Relaxed structures: amorphous SiO2/HfO2 with an oxide layer of 75% Ac and 25% Zr

Each slab has the added oxide between SiO2 below and HfO2 above. Learned potentials melted, quenched and relaxed it. DFT then relaxed only its middle, for up to 12 steps.

A slab (Ac6Hf24O109Si24Zr2), relaxed in r2SCAN:
165
Lattice="10.5 0 0 0 10.5 0 0 0 29" pbc="T T F"
O 6.674 5.241 5.082
O 9.338 4.465 5.223
O 5.724 2.921 5.326
O 8.583 6.984 5.312
O 5.652 0.36 5.456
O 3.814 4.537 5.537
O 7.84 9.416 5.55
O 0.932 2.723 5.599
O 0.122 8.522 5.554
Si 8.158 5.497 5.712
O 5.369 8.294 5.702
O 1.144 0.239 5.797
Si 5.435 4.437 5.781
O 3.397 1.702 5.889
O 3.029 6.829 5.918
Si 9.041 8.372 5.968
Si 5.002 1.686 6.072
Si 6.322 9.556 6.116
Si 0.051 3.935 6.176
Si 1.845 1.586 6.299
O 1.177 5.092 6.399
O 2.973 9.179 6.443
Si 1.333 9.261 6.4
Si 2.759 5.348 6.5
Si 4.019 7.942 6.534
O 5.596 4.886 7.343
O 8.157 5.403 7.339
O 5.412 1.902 7.617
O 9.838 3.473 7.571
O 8.956 8.503 7.59
O 6.14 9.698 7.734
O 1.737 1.59 7.919
O 4.577 7.365 7.971
O 0.969 8.95 7.957
O 3.217 5.222 8.083
Si 8.679 4.283 8.39
Si 4.744 5.787 8.396
Si 9.995 9.21 8.602
O 9.903 0.354 8.652
O 7.448 3.324 8.848
Si 6.098 2.397 8.993
Si 0.709 1.23 9.117
Si 6.051 9.869 9.348
O 6.433 0.973 9.728
O 9.214 5.004 9.748
O 5.547 5.731 9.781
O 4.486 9.549 9.848
O 0.397 2.616 9.874
O 4.944 3.101 9.899
O 10.336 8.617 10.043
O 1.348 0.294 10.297
O 7.075 9.144 10.314
Si 0.852 9.444 11.036
O 4.033 7.194 11.208
Si 3.974 8.854 11.236
O 2.634 2.941 11.347
Si 1.018 2.995 11.325
Si 5.204 6.039 11.335
Si 4.268 3.111 11.39
Si 9.504 5.146 11.36
O 2.303 8.828 11.495
O 0.59 4.558 11.593
O 9.74 6.715 11.76
O 4.381 4.713 11.894
Ac 7.174 0.08 12.284
O 0.343 1.96 12.343
O 8.542 4.355 12.338
O 10.32 9.414 12.289
O 4.93 2.046 12.357
O 6.291 6.524 12.362
O 4.81 9.439 12.474
Si 9.646 7.958 12.835
Ac 2.253 6.298 13.035
O 8.155 8.341 13.255
Si 0.023 1.604 13.917
O 0.295 7.541 13.917
O 8.944 1.096 13.987
Zr 6.095 7.705 14.079
O 4.125 7.258 14.324
O 1.096 0.549 14.452
Ac 4.117 0.914 14.561
O 0.152 3.063 14.65
Ac 7.947 4.193 14.71
O 6.388 9.794 14.665
O 6.287 1.972 14.981
O 2.171 5.371 15.174
O 6.527 6.255 15.3
Hf 7.687 0.699 15.706
Ac 0.813 9.029 15.793
O 2.793 2.526 16.119
Zr 1.116 4.039 16.133
O 9.759 5.443 16.057
O 3.127 9.859 16.133
O 8.583 2.487 16.343
O 8.955 9.596 16.266
Ac 4.159 6.098 16.644
O 5.177 3.982 17.689
O 2.511 7.722 17.72
O 5.232 8.102 17.697
O 7.458 0.606 17.774
O 2.474 4.453 17.793
O 4.652 0.83 17.9
Hf 3.664 2.673 17.915
Hf 9.254 5.976 17.911
O 10.361 7.848 17.884
Hf 3.72 9.404 17.941
O 10.128 0.754 18.046
O 10.465 3.99 17.954
Hf 8.905 2.516 18.299
Hf 8.857 9.41 18.298
O 7.9 4.537 18.374
O 7.88 7.445 18.37
O 2.159 9.718 19.244
O 2.178 2.353 19.277
Hf 6.14 0.744 19.4
Hf 6.199 4.128 19.42
Hf 1.255 7.716 19.405
Hf 6.212 7.876 19.437
Hf 1.272 4.36 19.518
Hf 0.91 0.779 19.556
O 7.381 2.384 19.621
O 7.384 9.578 19.714
O 5.435 6.001 19.797
O 10.23 5.951 19.759
O 4.873 2.542 19.894
O 2.245 6.058 19.864
O 4.862 9.497 19.889
O 10.182 2.505 20
O 10.183 9.474 19.951
O 6.098 0.745 21.577
O 0.849 0.753 21.582
O 6.092 4.248 21.573
O 0.843 4.262 21.579
O 6.099 7.743 21.58
O 0.851 7.768 21.589
O 3.568 0.751 21.774
O 8.819 0.752 21.778
O 3.563 4.251 21.765
O 8.815 4.258 21.772
O 3.569 7.754 21.777
O 8.821 7.756 21.784
Hf 4.679 2.502 22.054
Hf 9.928 2.507 22.059
Hf 4.683 6 22.056
Hf 9.933 6.006 22.068
Hf 4.684 9.502 22.061
Hf 9.937 9.507 22.073
Hf 7.345 0.75 23.165
Hf 2.095 0.755 23.167
Hf 2.095 4.255 23.162
Hf 7.341 4.25 23.16
Hf 7.346 7.749 23.169
Hf 2.101 7.756 23.172
O 0.795 2.514 23.533
O 6.044 2.501 23.531
O 0.802 6.01 23.542
O 6.048 5.994 23.534
O 6.049 9.498 23.538
O 3.239 2.506 23.584
O 8.486 2.503 23.584
O 3.245 6.001 23.583
O 8.491 5.999 23.593
O 0.8 9.514 23.553
O 3.244 9.507 23.589
O 8.491 9.503 23.595

A slab (Ac6Hf24O109Si24Zr2), relaxed in r2SCAN:
165
Lattice="10.5 0 0 0 10.5 0 0 0 30" pbc="T T F"
O 9.456 5.36 5.423
O 6.75 5.894 5.444
O 4.896 7.964 5.418
O 4.37 0.25 5.719
O 0.571 7.324 5.719
O 1.628 4.806 5.805
O 2.514 9.02 5.82
O 4.18 5.397 5.877
Si 5.356 6.507 6.038
Si 4.083 9.208 6.143
O 6.089 2.103 6.186
O 3.513 2.834 6.164
Si 8.049 5.33 6.249
Si 0.357 5.767 6.158
O 0.042 10.028 6.173
Si 1.043 8.726 6.379
Si 4.574 1.642 6.537
Si 3.06 4.377 6.478
O 7.927 3.803 6.758
O 8.487 1.21 6.955
Si 7.349 2.369 7.166
Si 9.803 0.37 7.377
O 8.207 6.273 7.57
O 5.62 6.753 7.62
O 4.476 9.098 7.724
O 0.142 5.611 7.779
O 1.114 8.47 7.972
O 4.504 1.344 8.142
O 0.369 1.413 8.081
O 2.906 4.525 8.101
O 9.441 9.755 8.506
Si 4.758 7.742 8.558
O 6.78 2.412 8.702
Si 9.351 6.058 8.684
O 3.315 7.041 8.724
Si 0.017 8.71 9.129
Si 5.599 1.499 9.33
Si 3.205 5.517 9.366
O 9.64 7.404 9.479
Si 0.306 1.841 9.682
O 8.755 5.005 9.721
O 6.238 0.082 9.832
O 5.399 8.147 9.968
O 0.153 3.411 10.108
O 4.585 5.036 10.097
O 9.528 1.108 10.443
O 1.621 1.291 10.46
O 0.665 9.078 10.53
O 4.93 2.186 10.632
O 2.099 5.62 10.556
Si 5.512 9.522 10.862
Si 9.544 4.295 10.972
O 4.183 10.337 11.361
Ac 8.157 7.531 11.648
Si 5.088 5.186 11.674
O 8.638 3.146 11.768
O 6.601 5.702 11.755
Si 4.439 1.371 11.946
Si 9.22 1.63 11.959
Si 1.623 1.132 12.086
O 9.694 5.431 12.065
Si 2.42 6.064 12.129
Si 0.887 8.821 12.145
O 6.31 9.044 12.143
O 4.06 6.39 12.238
O 1.777 7.522 12.388
O 2.998 1.877 12.572
O 1.723 10.124 12.627
O 0.21 1.733 12.676
O 4.963 3.951 12.695
O 8.128 0.804 12.775
O 9.971 8.746 12.865
O 5.495 1.254 13.143
O 2.089 4.946 13.186
Si 6.909 0.939 13.906
Ac 7.647 4.652 13.87
O 7.693 7.207 13.899
Ac 5.44 7.935 14.459
Ac 3.448 3.774 14.665
O 7.183 2.236 14.837
O 6.827 10.09 14.753
O 5.684 5.476 15.245
Ac 8.979 8.923 15.228
O 1.052 3.614 15.637
O 9.423 0.886 15.653
O 2.675 1.544 15.7
O 8.834 5.299 15.985
O 1.297 6.636 16.137
Hf 0.64 1.644 16.227
O 4.29 9.19 16.281
O 1.225 9.827 16.323
O 6.808 7.685 16.653
Hf 0.188 5.054 16.75
Zr 7.848 1.977 16.904
Hf 3.136 0.072 16.975
Zr 6.751 5.612 17.023
O 9.712 2.841 17.229
O 6.726 3.566 17.157
O 9.623 8.127 17.332
Hf 1.136 8.136 17.486
O 7.471 0.289 17.954
O 4.499 0.905 18.225
O 1.14 1.125 18.283
O 5.209 6.118 18.317
Ac 5.607 8.751 18.39
O 1.061 4.021 18.49
O 0.533 6.398 18.508
O 2.625 9.261 18.599
O 8.226 5.647 18.675
O 8.283 2.383 19.242
Hf 10.311 2.544 19.16
Hf 9.16 7.478 19.199
O 0.236 8.815 19.488
O 3.562 3.623 19.61
O 7.774 8.83 19.68
Hf 8.038 0.333 19.934
Hf 4.605 1.979 19.89
Hf 1.393 10.315 19.991
Hf 4.703 5.2 20.069
Hf 1.08 5.269 20.101
O 6.056 3.566 20.156
Hf 7.871 4.428 20.27
O 10.074 0.876 20.473
O 9.966 3.904 20.528
O 6.308 0.907 20.594
O 2.946 1.015 20.619
O 2.899 6.147 20.552
O 6.529 6.053 20.678
O 9.945 6.413 20.709
O 1.183 4.978 22.258
O 4.689 4.979 22.259
O 8.183 4.976 22.261
O 1.182 10.228 22.257
O 4.692 10.228 22.259
O 8.183 10.226 22.262
O 1.184 7.503 22.449
O 1.182 2.252 22.45
O 4.685 2.253 22.452
O 8.182 2.251 22.458
O 4.687 7.503 22.453
O 8.185 7.502 22.455
Hf 2.934 1.139 22.741
Hf 6.433 1.136 22.746
Hf 9.932 1.137 22.744
Hf 2.935 6.389 22.741
Hf 6.435 6.386 22.745
Hf 9.933 6.387 22.743
Hf 1.183 3.723 23.839
Hf 4.684 3.723 23.842
Hf 8.183 3.722 23.845
Hf 1.186 8.973 23.84
Hf 4.688 8.973 23.842
Hf 8.186 8.972 23.844
O 2.933 5.015 24.211
O 6.433 5.013 24.218
O 9.932 5.015 24.215
O 2.935 10.265 24.21
O 6.434 10.263 24.22
O 9.934 10.265 24.217
O 2.932 2.575 24.265
O 6.431 2.572 24.272
O 9.934 2.574 24.269
O 2.935 7.825 24.267
O 6.436 7.822 24.271
O 9.937 7.824 24.267

A slab (Ac6Hf24O109Si24Zr2), relaxed in r2SCAN:
165
Lattice="10.5 0 0 0 10.5 0 0 0 30" pbc="T T F"
O 3.771 7.743 5.412
O 9.585 5.311 5.515
O 9.465 2.635 5.638
O 9.933 0.17 5.69
O 1.26 6.575 5.689
O 5.697 9.625 5.692
O 1.648 9.165 5.79
O 7.476 1.032 6.053
Si 2.315 7.725 6.108
O 9.752 8.157 6.068
O 6.062 6.858 6.183
Si 5.131 8.196 6.199
Si 10.224 6.617 6.253
Si 9.016 1.282 6.406
O 4.958 1.707 6.389
Si 9.757 3.975 6.443
Si 0.182 9.459 6.406
Si 6.038 0.501 6.515
O 5.662 4.224 6.757
O 0.708 3.971 7.16
Si 4.71 3.021 7.327
O 3.136 3.356 7.355
Si 5.891 5.716 7.357
O 8.655 4.036 7.632
O 2.402 7.455 7.718
O 9.818 6.382 7.825
O 4.741 8.423 7.769
O 9.345 1.273 8.027
O 0.458 9.829 7.981
O 6.136 0.165 8.075
Si 1.774 3.389 8.226
O 4.539 5.926 8.248
O 7.151 5.95 8.346
Si 8.667 5.42 8.466
Si 3.788 7.325 8.525
O 1.317 1.88 8.656
Si 0.189 0.711 8.815
O 5.104 2.772 8.871
O 1.742 4.343 9.504
Si 6.054 10.451 9.684
O 9.002 5.184 10.022
O 3.649 7.708 10.06
O 7.074 9.272 10.162
O 6.678 1.364 10.283
Si 5.873 2.789 10.295
O 4.524 10.17 10.251
O 10.444 0.39 10.382
O 6.772 4.127 10.566
O 9.541 8.517 10.993
Si 3.54 9.039 11.011
Si 1.939 4.439 11.139
O 1.882 9.305 11.074
Si 7.83 5.293 11.18
O 7.308 6.848 11.154
Si 7.899 8.402 11.268
Si 0.282 9.567 11.392
O 4.855 2.709 11.505
O 3.228 5.313 11.455
Ac 9.491 2.689 11.554
O 2.233 2.844 11.553
O 0.606 4.765 11.939
Si 3.555 2.448 12.397
O 4.216 8.626 12.408
O 8.35 4.786 12.571
O 7.562 8.88 12.777
O 3.384 0.964 12.942
O 7.868 1.775 12.943
O 0.012 9.985 12.919
Ac 4.551 6.21 13.032
O 10.328 2.517 13.642
O 3.805 3.531 13.647
O 2.63 6.63 14.339
O 9.949 7.37 14.28
Zr 8.987 8.936 14.271
Ac 5.048 10.246 14.333
Ac 0.245 5.095 14.476
Hf 8.532 2.013 14.73
Ac 1.396 0.854 14.752
O 2.819 9.316 15.083
Si 3.674 3.225 15.282
O 9.457 0.084 15.507
O 6.996 0.78 15.475
O 3.843 1.648 15.508
O 4.754 7.629 15.456
Si 3.015 7.755 15.473
O 7.537 3.452 15.631
O 2.223 3.788 15.726
O 7.664 8.61 15.881
O 10.221 2.675 16.041
O 4.733 4.176 16.078
O 10.009 5.647 16.841
O 2.359 7.305 16.859
Zr 6.168 7.533 17.019
Hf 7.834 10.428 17
O 7.01 5.695 17.119
Hf 6.414 3.735 17.201
O 1.208 0.889 17.37
Si 0.029 2.048 17.452
O 5.931 9.612 17.476
Ac 2.804 5.199 17.744
O 6.589 1.738 17.943
O 9.17 1.346 18.017
Hf 8.826 5.734 18.253
O 4.727 7.125 18.384
O 0.691 3.077 18.522
O 7.891 7.635 18.518
O 3.829 1.635 18.743
O 8.031 3.879 18.769
O 4.962 4.121 18.812
Hf 5.389 0.325 19.002
Hf 2.093 0.469 19.143
O 3.563 9.646 19.192
O 7.686 10.399 19.367
O 0.789 9.47 19.543
Hf 7.94 2.032 19.644
O 0.077 5.615 19.625
Hf 4.336 7.976 20.147
Hf 4.128 3.031 20.176
O 2.543 4.311 20.16
Hf 0.645 7.731 20.29
Hf 7.508 8.519 20.289
Hf 0.653 3.759 20.36
O 5.681 9.489 20.477
O 5.942 1.853 20.566
O 2.256 1.754 20.719
O 9.617 2.21 20.69
O 2.516 7.152 20.69
O 6.075 7.074 20.761
O 9.267 7.483 20.795
O 0.69 3.11 22.37
O 4.196 3.109 22.364
O 7.694 3.11 22.367
O 0.695 8.36 22.381
O 4.197 8.361 22.381
O 7.699 8.364 22.382
O 0.694 0.583 22.568
O 4.195 0.581 22.567
O 7.695 0.582 22.575
O 0.696 5.834 22.568
O 4.196 5.835 22.564
O 7.695 5.837 22.569
Hf 2.445 1.699 22.851
Hf 5.945 1.697 22.852
Hf 9.444 1.7 22.856
Hf 2.446 6.952 22.861
Hf 5.946 6.952 22.861
Hf 9.446 6.953 22.863
Hf 4.195 4.362 23.949
Hf 0.695 4.363 23.954
Hf 7.693 4.361 23.953
Hf 0.695 9.617 23.963
Hf 4.194 9.616 23.964
Hf 7.695 9.614 23.967
O 2.446 3.07 24.32
O 5.944 3.068 24.321
O 9.441 3.07 24.328
O 2.445 8.322 24.334
O 5.946 8.32 24.336
O 9.448 8.322 24.338
O 2.445 0.266 24.385
O 5.941 0.263 24.388
O 9.446 0.265 24.389
O 2.447 5.51 24.382
O 5.943 5.509 24.382
O 9.445 5.51 24.382

A slab (Ac6Hf24O109Si24Zr2), relaxed in r2SCAN:
165
Lattice="10.5 0 0 0 10.5 0 0 0 30" pbc="T T F"
O 0.125 0.099 5.322
O 0.422 7.996 5.379
O 2.744 9.601 5.529
O 8.546 9.056 5.625
O 8.246 1.367 5.746
Si 1.164 9.407 5.787
O 7.656 3.997 5.93
O 8.871 6.288 5.889
Si 9.131 0.048 6.028
Si 9.46 7.758 6.109
O 4.395 0.877 6.478
O 6.388 6.367 6.466
O 4.925 8.612 6.543
Si 7.792 2.586 6.736
Si 7.702 5.45 6.665
Si 3.871 9.848 6.713
O 3.899 6.18 7.186
Si 5.206 7.167 7.226
O 3.931 3.467 7.29
O 6.352 2.299 7.389
O 1.158 9.436 7.399
Si 4.771 2.083 7.522
O 9.624 7.905 7.745
O 9.299 10.493 7.658
O 8.867 2.793 7.947
Si 3.706 4.853 8.122
Si 10.282 9.322 8.205
O 7.91 5.144 8.27
O 3.472 9.816 8.301
O 2.251 5.004 8.82
O 5.641 7.363 8.791
O 4.45 1.598 9.035
Si 8.786 3.986 9.058
O 10.172 4.775 9.239
O 4.936 4.864 9.206
Si 4.033 0.146 9.516
O 10.461 9.667 9.806
Si 1.089 4.928 9.943
Si 5.343 6.264 9.954
O 8.166 3.393 10.412
O 3.979 6.797 10.6
O 1.335 6.306 10.778
O 1.214 3.651 10.919
O 6.564 6.122 10.995
O 4.197 10.166 10.953
O 9.123 1.094 11.269
O 6.443 1.506 11.303
Si 9.995 10.214 11.307
Si 7.899 2.185 11.513
O 3.458 2.543 11.517
Si 2.76 6.429 11.579
O 9.127 9.03 11.967
Si 2.301 3.518 12.131
O 0.775 0.005 12.314
Zr 4.691 1.317 12.332
O 2.991 4.999 12.292
Si 6.694 6.422 12.6
O 2.759 7.651 12.584
O 6.875 8.004 12.807
O 7.882 2.841 13.01
Si 8.187 8.857 13.293
O 5.498 5.668 13.351
O 7.979 5.664 13.376
O 3.211 0.342 13.488
O 1.715 3.084 13.529
Si 1.661 10.426 13.689
O 5.244 2.374 13.898
O 7.769 10.254 13.911
Hf 6.389 4.016 14.196
Si 2.865 7.821 14.177
O 8.998 7.908 14.365
O 1.634 8.926 14.387
Si 8.594 6.346 14.815
O 4.234 8.39 14.76
O 1.021 0.783 14.938
Ac 8.756 1.543 15.046
O 2.466 6.526 15.032
O 9.927 5.703 15.394
Ac 2.496 4.004 15.607
O 7.522 3.561 15.747
O 5.085 4.358 15.784
O 7.357 6.44 15.829
Ac 4.516 0.108 15.898
O 6.689 1.249 16.303
Si 1.012 0.491 16.629
Ac 5.129 6.87 16.571
Ac 0.615 7.465 16.581
O 10.021 10.361 16.762
O 5.793 9.078 16.924
O 4.041 2.338 17.07
Hf 5.985 2.963 17.099
O 2.122 9.884 17.137
O 1.425 1.988 17.151
O 2.028 5.578 17.427
Ac 7.714 9.496 18.154
O 6.723 4.087 18.728
O 6.535 7.198 18.721
O 9.267 7.347 18.744
O 6.402 1.43 18.794
Hf 2.885 2.283 18.836
O 3.984 0.448 18.932
O 4.071 4.267 18.892
O 1.393 7.766 18.905
O 3.89 7.576 18.986
O 9.074 0.878 19.114
O 9.214 4.172 19.095
Hf 2.625 5.829 19.294
Hf 7.927 5.862 19.301
Hf 2.597 9.433 19.386
O 1.565 0.866 19.568
Zr 7.997 2.495 19.594
O 1.648 3.733 19.613
O 6.363 9.434 20.262
Hf 5.354 7.639 20.423
Hf 5.337 0.678 20.45
Hf 5.284 4.163 20.533
Hf 10.47 7.68 20.453
Hf 10.391 0.458 20.588
Hf 0.053 4.283 20.593
O 1.169 5.99 20.701
O 3.97 2.383 20.802
O 6.522 5.818 20.776
O 1.183 9.308 20.826
O 9.194 9.319 20.945
O 6.609 2.506 21.031
O 3.979 5.84 20.983
O 9.165 5.949 20.984
O 3.931 9.357 20.978
O 9.552 2.419 21.055
O 5.125 0.637 22.642
O 5.126 4.144 22.647
O 5.125 7.636 22.644
O 10.378 0.638 22.654
O 10.377 4.14 22.655
O 10.378 7.635 22.654
O 2.599 0.637 22.84
O 7.85 0.638 22.844
O 2.596 4.14 22.835
O 7.851 4.139 22.845
O 2.595 7.634 22.841
O 7.849 7.638 22.847
Hf 3.715 2.389 23.122
Hf 8.968 2.388 23.135
Hf 3.716 5.888 23.127
Hf 8.968 5.89 23.138
Hf 3.713 9.386 23.124
Hf 8.966 9.388 23.136
Hf 1.133 0.636 24.235
Hf 6.376 0.637 24.229
Hf 1.134 4.137 24.236
Hf 6.379 4.138 24.232
Hf 1.131 7.635 24.239
Hf 6.375 7.637 24.233
O 5.083 2.389 24.596
O 10.337 2.388 24.609
O 5.081 5.897 24.605
O 10.335 5.894 24.615
O 5.082 9.389 24.597
O 10.338 9.389 24.608
O 2.28 2.39 24.651
O 7.524 2.388 24.656
O 2.28 5.883 24.659
O 7.523 5.886 24.66
O 2.281 9.385 24.657
O 7.524 9.388 24.66

A slab (Ac6Hf24O109Si24Zr2), relaxed in r2SCAN:
165
Lattice="10.5 0 0 0 10.5 0 0 0 30" pbc="T T F"
O 7.008 1.477 5.457
O 7.602 4.289 5.49
O 7.91 9.407 5.543
O 3.692 1.853 5.658
O 8.846 6.849 5.716
O 3.615 4.779 5.758
O 2.352 7.379 5.833
O 5.194 10.15 5.862
O 0.074 8.82 6.066
Si 6.789 10.482 6.102
Si 7.038 2.917 6.227
O 2.514 9.981 6.16
Si 9.007 8.393 6.269
Si 3.836 0.393 6.412
Si 3.943 3.288 6.412
Si 7.943 5.652 6.363
Si 2.973 6.073 6.581
Si 1.629 8.667 6.554
O 6.534 6.389 6.675
O 5.534 3.272 6.768
O 1.665 5.462 7.332
O 8.116 2.613 7.393
O 2.869 3.189 7.642
O 4.109 6.675 7.587
O 8.678 5.124 7.727
O 6.96 10.434 7.723
O 0.127 3.354 7.946
O 8.649 8.45 7.867
O 3.984 0.674 8.017
Si 5.672 6.67 8.006
Si 1.584 4.051 8.11
Si 9.042 3.619 8.241
O 1.655 8.47 8.18
Si 7.398 9.168 8.643
O 6.181 8.06 8.702
O 5.913 5.393 8.974
Si 3.716 0.759 9.595
O 1.739 4.312 9.69
Si 1.941 8.804 9.748
O 8.901 3.306 9.836
O 2.353 10.365 9.868
O 7.516 9.614 10.189
O 5.067 0.087 10.27
O 3.434 2.11 10.345
O 6.294 3.225 10.295
Si 5.945 4.802 10.436
O 3.194 7.973 10.376
O 0.64 8.506 10.676
Si 7.779 3.324 10.965
Si 6.159 9.769 11.103
Si 1.394 4.502 11.239
O 7.487 5.04 11.227
O 0.751 5.971 11.353
O 4.956 5.372 11.485
O 5.506 8.377 11.616
O 9.034 7.276 11.655
Si 0.18 7.417 11.803
Si 3.857 8.309 11.855
O 0.544 3.335 11.967
O 2.741 4.46 12.17
O 7.834 2.429 12.287
Si 8.216 6.134 12.437
O 6.67 0.015 12.479
O 3.393 9.666 12.522
Ac 2.921 1.505 12.577
Si 3.889 5.453 12.723
O 3.521 7.016 12.783
O 5.214 2.278 12.92
Si 6.608 1.54 13.104
O 9.095 5.005 13.125
O 0.552 7.759 13.321
O 7.085 6.638 13.427
Hf 0.07 3.807 13.963
O 4.431 4.918 14.12
O 1.301 2.185 14.47
O 1.263 5.175 14.616
O 6.974 1.52 14.652
Ac 6.745 4.327 14.694
Ac 6.934 8.826 14.885
O 9.154 3.519 15.27
Zr 0.954 7.149 15.262
O 8.733 10.167 15.494
O 2.891 0.269 15.595
O 3.031 7.344 15.748
Si 1.71 1.406 15.884
O 9.428 7.431 15.887
Ac 3.236 4.886 16.378
O 1.144 8.876 16.404
O 6.7 5.864 16.472
O 5.165 9.779 16.47
O 0.36 0.937 16.601
O 2.721 2.468 16.649
O 5.603 2.995 16.727
Ac 8.406 1.905 16.762
Zr 4.491 1.249 16.878
Hf 9.806 9.413 16.929
Hf 3.114 8.905 17.031
O 1.121 6.004 17.111
O 7.539 8.641 17.286
Hf 8.25 6.584 17.432
O 3.288 0.184 18.26
O 9.145 0.21 18.327
O 8.783 4.804 18.271
O 4.677 7.923 18.297
O 9.815 7.79 18.526
Hf 6.093 9.316 18.54
O 5.672 0.834 18.582
O 3.777 4.448 18.693
O 2.24 8.034 18.771
Hf 0.902 6.492 18.991
Ac 6.133 4.317 19.156
O 0.904 4.336 19.328
O 7.334 6.899 19.256
O 8.039 2.574 19.462
Hf 9.558 4.05 19.997
Hf 3.948 0.916 20.096
Hf 3.766 7.515 20.138
O 7.445 9.607 20.097
Hf 8.848 0.764 20.184
O 2.415 2.111 20.175
Hf 2.738 4.04 20.29
Hf 8.706 7.984 20.264
O 2.287 6.128 20.473
O 4.669 9.428 20.525
O 4.976 2.583 20.625
O 4.997 6.026 20.647
O 9.907 6.092 20.583
O 10.196 2.281 20.702
O 10.016 9.538 20.686
O 3.669 0.737 22.277
O 8.919 0.719 22.276
O 3.67 4.23 22.27
O 8.919 4.22 22.271
O 3.669 7.739 22.273
O 8.919 7.723 22.274
O 0.948 0.73 22.472
O 6.198 0.728 22.469
O 0.948 4.227 22.472
O 6.198 4.227 22.466
O 0.946 7.732 22.473
O 6.198 7.731 22.468
Hf 5.083 2.478 22.755
Hf 10.334 2.477 22.758
Hf 5.086 5.979 22.752
Hf 10.336 5.976 22.757
Hf 5.082 9.48 22.759
Hf 10.332 9.479 22.761
Hf 2.419 0.732 23.863
Hf 7.668 0.722 23.86
Hf 2.424 4.23 23.858
Hf 7.671 4.222 23.856
Hf 2.421 7.733 23.86
Hf 7.669 7.723 23.859
O 3.717 2.486 24.232
O 8.963 2.471 24.229
O 3.72 5.982 24.224
O 8.968 5.967 24.229
O 3.714 9.484 24.233
O 8.963 9.468 24.234
O 1.273 2.482 24.288
O 6.522 2.476 24.283
O 1.279 5.982 24.283
O 6.526 5.976 24.28
O 1.272 9.484 24.289
O 6.521 9.475 24.287
